Relaxed surfaces of HfV2O7 (Pa-3)

Miller indices refer to the conventional cell with roughly a = 8.8 Å. A slab's termination, or an adsorbate's site, needn't be the most stable one. Unless it was free, the lattice is the bulk crystal's, which may come from another functional.

A (100) slab (4 Hf, 28 O and 8 V atoms), relaxed in r2SCAN with the first 16 atoms held:
40
Lattice="8.8739 0 0 0 8.8739 0 0 0 24.6918" pbc="T T F"
O 6.247 3.619 9.441
O 7.064 8.056 9.441
O 8.311 1.81 9.696
O 5 6.247 9.696
V 7.857 3.42 9.895
V 5.454 7.857 9.895
O 3.619 3.874 10.687
O 0.818 8.311 10.687
O 8.056 3.874 11.505
O 5.255 8.311 11.505
V 3.42 3.42 12.297
V 1.017 7.857 12.297
O 3.874 1.81 12.496
O 0.563 6.247 12.496
O 1.81 3.619 12.752
O 2.627 8.056 12.752
O 3.663 0.57 6.358
O 0.775 5.011 6.357
V 3.413 1.045 7.838
V 1.024 5.481 7.838
O 3.963 2.693 7.998
O 0.479 7.131 8.003
O 1.713 0.862 8.226
O 2.724 5.297 8.226
O 0.011 4.427 8.94
O 4.425 8.865 8.942
Hf 4.328 4.385 8.984
Hf 0.11 8.824 8.984
Hf 8.765 4.385 13.208
Hf 4.547 8.824 13.208
O 4.448 4.426 13.252
O 8.861 8.865 13.25
O 6.149 0.862 13.967
O 7.162 5.297 13.967
O 8.399 2.693 14.193
O 4.917 7.129 14.188
V 7.849 1.044 14.354
V 5.463 5.48 14.354
O 8.099 0.569 15.834
O 5.214 5.011 15.836
